Relaxed structures from a DFT study of BF3 adsorbed on Ir(211)

They can include metastable forms and reference structures, such as a clean host or a free molecule. Learned potentials proposed many of the starting structures, and made any amorphous part.

A slab (BF3Ir72), relaxed in rev-vdW-DF2 with the first 36 atoms held:
76
Lattice="10.5678 0 0 -2.1136 10.3543 0 0 0 25" pbc="T T F"
Ir 9.511 0.863 6
Ir 7.397 2.589 6
Ir 5.284 4.314 6
Ir 3.17 6.04 6
Ir 1.057 7.766 6
Ir -1.057 9.492 6
Ir 3.523 0 6.788
Ir 1.409 1.726 6.788
Ir -0.705 3.451 6.788
Ir 7.75 5.177 6.788
Ir 5.636 6.903 6.788
Ir 3.523 8.629 6.788
Ir 5.988 0.863 7.575
Ir 3.875 2.589 7.575
Ir 1.761 4.314 7.575
Ir -0.352 6.04 7.575
Ir 8.102 7.766 7.575
Ir 5.988 9.492 7.575
Ir 0 0 8.363
Ir 8.454 1.726 8.363
Ir 6.341 3.451 8.363
Ir 4.227 5.177 8.363
Ir 2.114 6.903 8.363
Ir 0 8.629 8.363
Ir 2.466 0.863 9.151
Ir 0.352 2.589 9.151
Ir 8.806 4.314 9.151
Ir 6.693 6.04 9.151
Ir 4.579 7.766 9.151
Ir 2.466 9.492 9.151
Ir 7.045 0 9.938
Ir 4.932 1.726 9.938
Ir 2.818 3.451 9.938
Ir 0.705 5.177 9.938
Ir -1.409 6.903 9.938
Ir 7.045 8.629 9.938
Ir 9.491 0.843 10.716
Ir 7.382 2.569 10.718
Ir 5.27 4.295 10.719
Ir 3.156 6.022 10.717
Ir 1.045 7.749 10.719
Ir -1.073 9.472 10.716
Ir 1.386 1.699 11.454
Ir 9.84 3.426 11.454
Ir 7.731 5.15 11.456
Ir 5.613 6.876 11.452
Ir 3.504 8.604 11.452
Ir 1.389 10.328 11.452
Ir -0.335 6.051 12.245
Ir 5.996 0.867 12.258
Ir 3.88 2.594 12.253
Ir 1.763 4.32 12.253
Ir 8.108 7.771 12.266
Ir 6.008 9.48 12.286
Ir 0.007 0.009 13.126
Ir 8.453 1.721 13.144
Ir 6.341 3.455 13.146
Ir -0.002 8.627 13.141
Ir 4.222 5.176 13.152
Ir 2.116 6.903 13.15
Ir 2.456 0.853 13.773
Ir 0.34 2.577 13.776
Ir 8.8 4.29 13.781
Ir 6.672 6.02 13.77
Ir 4.566 7.751 13.773
Ir 2.447 9.479 13.773
Ir 4.87 1.654 14.501
Ir 2.756 3.378 14.498
Ir 0.65 5.104 14.497
Ir 9.062 6.823 14.512
Ir 6.995 8.59 14.524
Ir 4.852 10.289 14.499
B -1.538 7.906 16.561
F 7.821 8.691 16.647
F -0.431 8.668 16.706
F 8.936 6.762 17.299

A slab (BF3Ir72), relaxed in rev-vdW-DF2 with the first 36 atoms held:
76
Lattice="10.5678 0 0 -2.1136 10.3543 0 0 0 25" pbc="T T F"
Ir 9.511 0.863 6
Ir 7.397 2.589 6
Ir 5.284 4.314 6
Ir 3.17 6.04 6
Ir 1.057 7.766 6
Ir -1.057 9.492 6
Ir 3.523 0 6.788
Ir 1.409 1.726 6.788
Ir -0.705 3.451 6.788
Ir 7.75 5.177 6.788
Ir 5.636 6.903 6.788
Ir 3.523 8.629 6.788
Ir 5.988 0.863 7.575
Ir 3.875 2.589 7.575
Ir 1.761 4.314 7.575
Ir -0.352 6.04 7.575
Ir 8.102 7.766 7.575
Ir 5.988 9.492 7.575
Ir 0 0 8.363
Ir 8.454 1.726 8.363
Ir 6.341 3.451 8.363
Ir 4.227 5.177 8.363
Ir 2.114 6.903 8.363
Ir 0 8.629 8.363
Ir 2.466 0.863 9.151
Ir 0.352 2.589 9.151
Ir 8.806 4.314 9.151
Ir 6.693 6.04 9.151
Ir 4.579 7.766 9.151
Ir 2.466 9.492 9.151
Ir 7.045 0 9.938
Ir 4.932 1.726 9.938
Ir 2.818 3.451 9.938
Ir 0.705 5.177 9.938
Ir -1.409 6.903 9.938
Ir 7.045 8.629 9.938
Ir 9.496 0.845 10.719
Ir 7.382 2.57 10.719
Ir 5.269 4.296 10.719
Ir 3.155 6.022 10.719
Ir 1.042 7.747 10.719
Ir -1.072 9.473 10.719
Ir 1.387 1.698 11.454
Ir 9.841 3.424 11.454
Ir 7.727 5.15 11.454
Ir 5.614 6.875 11.454
Ir 3.5 8.601 11.454
Ir 1.386 10.327 11.455
Ir 5.992 0.868 12.254
Ir 3.879 2.594 12.254
Ir 1.765 4.32 12.254
Ir -0.349 6.045 12.255
Ir 8.107 7.77 12.255
Ir 5.993 9.497 12.254
Ir 8.453 1.724 13.148
Ir 6.339 3.45 13.149
Ir 4.225 5.175 13.149
Ir 2.112 6.901 13.149
Ir 8.452 10.352 13.149
Ir -0.002 8.627 13.154
Ir 2.454 0.85 13.776
Ir 0.34 2.574 13.776
Ir 8.795 4.299 13.776
Ir 6.68 6.026 13.776
Ir 4.568 7.751 13.776
Ir 2.455 9.477 13.776
Ir 4.871 1.652 14.499
Ir 2.757 3.377 14.499
Ir 0.645 5.101 14.498
Ir 9.099 6.83 14.498
Ir 6.982 8.555 14.498
Ir 4.871 10.279 14.499
F 1.524 8.676 17.021
F -0.247 10.136 17.022
B 0.225 8.905 17.118
F -0.604 7.899 17.369

A slab (BF3Ir72), relaxed in rev-vdW-DF2 with the first 36 atoms held:
76
Lattice="10.5678 0 0 -2.1136 10.3543 0 0 0 25" pbc="T T F"
Ir 9.511 0.863 6
Ir 7.397 2.589 6
Ir 5.284 4.314 6
Ir 3.17 6.04 6
Ir 1.057 7.766 6
Ir -1.057 9.492 6
Ir 3.523 0 6.788
Ir 1.409 1.726 6.788
Ir -0.705 3.451 6.788
Ir 7.75 5.177 6.788
Ir 5.636 6.903 6.788
Ir 3.523 8.629 6.788
Ir 5.988 0.863 7.575
Ir 3.875 2.589 7.575
Ir 1.761 4.314 7.575
Ir -0.352 6.04 7.575
Ir 8.102 7.766 7.575
Ir 5.988 9.492 7.575
Ir 0 0 8.363
Ir 8.454 1.726 8.363
Ir 6.341 3.451 8.363
Ir 4.227 5.177 8.363
Ir 2.114 6.903 8.363
Ir 0 8.629 8.363
Ir 2.466 0.863 9.151
Ir 0.352 2.589 9.151
Ir 8.806 4.314 9.151
Ir 6.693 6.04 9.151
Ir 4.579 7.766 9.151
Ir 2.466 9.492 9.151
Ir 7.045 0 9.938
Ir 4.932 1.726 9.938
Ir 2.818 3.451 9.938
Ir 0.705 5.177 9.938
Ir -1.409 6.903 9.938
Ir 7.045 8.629 9.938
Ir 9.496 0.845 10.719
Ir 7.383 2.57 10.719
Ir 5.269 4.296 10.719
Ir 3.155 6.022 10.719
Ir 1.042 7.747 10.719
Ir -1.072 9.473 10.719
Ir 1.387 1.698 11.454
Ir 9.841 3.424 11.454
Ir 7.727 5.149 11.455
Ir 5.614 6.875 11.454
Ir 3.5 8.601 11.454
Ir 1.387 10.327 11.455
Ir 5.992 0.868 12.255
Ir 3.88 2.593 12.255
Ir 1.766 4.319 12.254
Ir -0.348 6.045 12.254
Ir 8.106 7.771 12.254
Ir 5.993 9.497 12.254
Ir 8.453 1.724 13.149
Ir 4.225 5.175 13.149
Ir 2.112 6.901 13.148
Ir -0.001 8.627 13.149
Ir 8.452 10.353 13.148
Ir 6.339 3.449 13.154
Ir 2.453 0.848 13.776
Ir 0.34 2.574 13.776
Ir 8.796 4.3 13.776
Ir 6.681 6.027 13.776
Ir 4.568 7.751 13.776
Ir 2.454 9.476 13.776
Ir 4.872 1.653 14.498
Ir 2.755 3.378 14.498
Ir 0.644 5.102 14.499
Ir 9.098 6.829 14.499
Ir 6.984 8.554 14.499
Ir 4.872 10.278 14.498
F 7.854 3.557 17.031
F 6.059 4.987 17.016
B 6.551 3.764 17.117
F 5.737 2.745 17.362

A slab (BF3Ir72), relaxed in rev-vdW-DF2 with the first 36 atoms held:
76
Lattice="10.5678 0 0 -2.1136 10.3543 0 0 0 25" pbc="T T F"
Ir 9.511 0.863 6
Ir 7.397 2.589 6
Ir 5.284 4.314 6
Ir 3.17 6.04 6
Ir 1.057 7.766 6
Ir -1.057 9.492 6
Ir 3.523 0 6.788
Ir 1.409 1.726 6.788
Ir -0.705 3.451 6.788
Ir 7.75 5.177 6.788
Ir 5.636 6.903 6.788
Ir 3.523 8.629 6.788
Ir 5.988 0.863 7.575
Ir 3.875 2.589 7.575
Ir 1.761 4.314 7.575
Ir -0.352 6.04 7.575
Ir 8.102 7.766 7.575
Ir 5.988 9.492 7.575
Ir 0 0 8.363
Ir 8.454 1.726 8.363
Ir 6.341 3.451 8.363
Ir 4.227 5.177 8.363
Ir 2.114 6.903 8.363
Ir 0 8.629 8.363
Ir 2.466 0.863 9.151
Ir 0.352 2.589 9.151
Ir 8.806 4.314 9.151
Ir 6.693 6.04 9.151
Ir 4.579 7.766 9.151
Ir 2.466 9.492 9.151
Ir 7.045 0 9.938
Ir 4.932 1.726 9.938
Ir 2.818 3.451 9.938
Ir 0.705 5.177 9.938
Ir -1.409 6.903 9.938
Ir 7.045 8.629 9.938
Ir 9.496 0.845 10.719
Ir 7.383 2.57 10.719
Ir 5.269 4.296 10.719
Ir 3.155 6.022 10.719
Ir 1.042 7.747 10.719
Ir -1.072 9.473 10.719
Ir 1.386 1.698 11.455
Ir 9.841 3.424 11.454
Ir 7.727 5.15 11.454
Ir 5.614 6.875 11.455
Ir 3.5 8.601 11.454
Ir 1.387 10.327 11.454
Ir 5.993 0.868 12.254
Ir 3.879 2.594 12.254
Ir 1.766 4.319 12.254
Ir -0.348 6.045 12.254
Ir 8.105 7.771 12.255
Ir 5.993 9.496 12.255
Ir 8.452 1.724 13.149
Ir 6.339 3.449 13.149
Ir 4.226 5.176 13.149
Ir 2.112 6.901 13.149
Ir -0.002 8.626 13.149
Ir 8.453 10.352 13.154
Ir 2.455 0.849 13.776
Ir 0.341 2.575 13.776
Ir 8.795 4.3 13.776
Ir 6.681 6.024 13.776
Ir 4.566 7.751 13.776
Ir 2.454 9.477 13.776
Ir 4.871 1.651 14.499
Ir 2.758 3.377 14.499
Ir 0.643 5.103 14.499
Ir 9.099 6.827 14.498
Ir 6.985 8.556 14.497
Ir 4.869 10.281 14.498
F 1.532 0.073 17.018
F -0.261 1.506 17.015
B 0.23 0.282 17.115
F 7.871 9.619 17.369

A slab (BF3Ir72), relaxed in rev-vdW-DF2 with the first 36 atoms held:
76
Lattice="10.5678 0 0 -2.1136 10.3543 0 0 0 25" pbc="T T F"
Ir 9.511 0.863 6
Ir 7.397 2.589 6
Ir 5.284 4.314 6
Ir 3.17 6.04 6
Ir 1.057 7.766 6
Ir -1.057 9.492 6
Ir 3.523 0 6.788
Ir 1.409 1.726 6.788
Ir -0.705 3.451 6.788
Ir 7.75 5.177 6.788
Ir 5.636 6.903 6.788
Ir 3.523 8.629 6.788
Ir 5.988 0.863 7.575
Ir 3.875 2.589 7.575
Ir 1.761 4.314 7.575
Ir -0.352 6.04 7.575
Ir 8.102 7.766 7.575
Ir 5.988 9.492 7.575
Ir 0 0 8.363
Ir 8.454 1.726 8.363
Ir 6.341 3.451 8.363
Ir 4.227 5.177 8.363
Ir 2.114 6.903 8.363
Ir 0 8.629 8.363
Ir 2.466 0.863 9.151
Ir 0.352 2.589 9.151
Ir 8.806 4.314 9.151
Ir 6.693 6.04 9.151
Ir 4.579 7.766 9.151
Ir 2.466 9.492 9.151
Ir 7.045 0 9.938
Ir 4.932 1.726 9.938
Ir 2.818 3.451 9.938
Ir 0.705 5.177 9.938
Ir -1.409 6.903 9.938
Ir 7.045 8.629 9.938
Ir 9.496 0.845 10.719
Ir 7.383 2.57 10.719
Ir 5.269 4.296 10.719
Ir 3.155 6.022 10.719
Ir 1.042 7.747 10.719
Ir -1.072 9.473 10.719
Ir 1.387 1.698 11.455
Ir 9.841 3.424 11.454
Ir 7.728 5.15 11.454
Ir 5.614 6.875 11.455
Ir 3.5 8.601 11.454
Ir 1.387 10.327 11.454
Ir 5.993 0.868 12.254
Ir 3.878 2.594 12.255
Ir 1.766 4.319 12.255
Ir -0.348 6.045 12.254
Ir 8.106 7.771 12.254
Ir 5.993 9.497 12.254
Ir 8.453 1.724 13.148
Ir 6.339 3.449 13.149
Ir 2.112 6.901 13.149
Ir -0.001 8.627 13.149
Ir 8.453 10.353 13.149
Ir 4.226 5.175 13.154
Ir 2.454 0.847 13.776
Ir 0.339 2.574 13.776
Ir 8.795 4.3 13.776
Ir 6.682 6.026 13.776
Ir 4.568 7.753 13.776
Ir 2.454 9.477 13.777
Ir 4.872 1.649 14.498
Ir 2.759 3.378 14.498
Ir 0.642 5.103 14.498
Ir 9.098 6.828 14.499
Ir 6.985 8.555 14.498
Ir 4.871 10.28 14.499
F 5.793 5.226 17.017
F 4.036 6.703 17.028
B 4.497 5.466 17.114
F 3.658 4.467 17.356
